Crystal record: PoAlGaSe4 (I-4)

PoAlGaSe4 was built from PoAl2S4 (I4/m; itself a constructed crystal) by replacing 50% of the Al by Ga in an ordered pattern, then replacing S by Se.

We optimised the atoms and lattice with plane-wave r2SCAN in our DFT code, keeping the symmetry. We then ran the hybrid HSE06 (our DFT code) on the result. For comparison we relaxed it with PBEsol (VASP) and the machine-learned potential PET-MAD-S 1.6.

Computing times, on virtual CPUs of a shared AMD EPYC server
Method | k-points | One run
r2SCAN (our DFT code) | 5×5×5 | 66 s on 1 CPU
PBEsol (VASP) | 5×5×5 | not given
r2SCAN+D4 (our DFT code) | 5×5×5 | 36 s on 1 CPU
SCAN+rVV10 (VASP) | 5×5×5 | not given
DSH (VASP) | 3×3×3 | not given
HSE06 (our DFT code) | 3×3×3 | 48 s on 2 CPUs
PET-MAD-S 1.6 | n/a | under 1 s on 1 CPU
One run is the wall time to compute the 7-atom cell from scratch, at fixed geometry with those k-points, plus any analysis of its bands, orbitals and charges, which differs between methods. One run of DSH (VASP) leaves out the run for its permittivity.

Spin-orbit coupling splits the 6p bands of Po by 2 eV or more, so the gaps, masses and densities of states of a method without it are rough.

{"space_group": "I-4 (No. 82)", "abc_angstrom": [7.785, 7.785, 6.391], "angles": [90, 90, 90], "sites": [["Ga", "2c", 0, 0.5, 0.25], ["Al", "2d", 0.5, 0, 0.25], ["Se", "8g", 0.3341, 0.1652, 0.0017], ["Po", "2a", 0, 0, 0]]}

Al has 4 Se at 2.42 Å; Ga has 4 Se at 2.43 Å; Po has 4 Se at 2.90 Å.

At 0 K, r2SCAN finds no imaginary vibration at the zone centre.

Property | Method and value
Band gap (eV) | r2SCAN gives 1.71, HSE06 gives 2.16, PBEsol gives 1.24
Formation energy (eV/atom) | r2SCAN gives −0.659, PBEsol gives −0.527
Volume per atom (Å³) | r2SCAN gives 27.67, PBEsol gives 25.84, PET-MAD-S 1.6 gives 27.49
Mean static permittivity | r2SCAN gives 13.9, PBEsol gives 15.5
Bulk modulus (GPa) | PET-MAD-S 1.6 gives 22
Harmonic-mean electron mass (m_e) | r2SCAN gives 0.312, PBEsol gives 0.228
Harmonic-mean hole mass (m_e) | r2SCAN gives 0.83, PBEsol gives 0.68

In r2SCAN the gap is indirect; the valence edge is mainly Po p and Se p.